Relaxed surfaces of YOGe2Si6 (R-3m)

Miller indices refer to the conventional cell with roughly a = 3.9 Å, c = 92.0 Å. A slab's termination, or an adsorbate's site, needn't be the most stable one. Unless it was free, the lattice is the bulk crystal's, which may come from another functional.

A (0001) slab (4 Ge, 2 O, 12 Si and 2 Y atoms), relaxed in r2SCAN:
20
Lattice="3.8534 0 0 -1.9267 3.3371 0 0 0 44.1092" pbc="T T F"
O 0 0 7.686
Y 0 2.225 8.21
Ge 1.927 1.112 10.448
Si 0 2.225 11.394
Si 0 2.225 13.738
Si 0 0 14.515
Si 0 0 16.873
Si 1.927 1.112 17.656
Si 1.927 1.112 20.008
Ge 0 2.225 20.829
Ge 0 2.225 23.28
Si 0 0 24.101
Si 0 0 26.453
Si 1.927 1.112 27.236
Si 1.927 1.112 29.594
Si 0 2.225 30.371
Si 0 2.225 32.715
Ge 0 0 33.661
Y 0 2.225 35.9
O 1.927 1.112 36.423
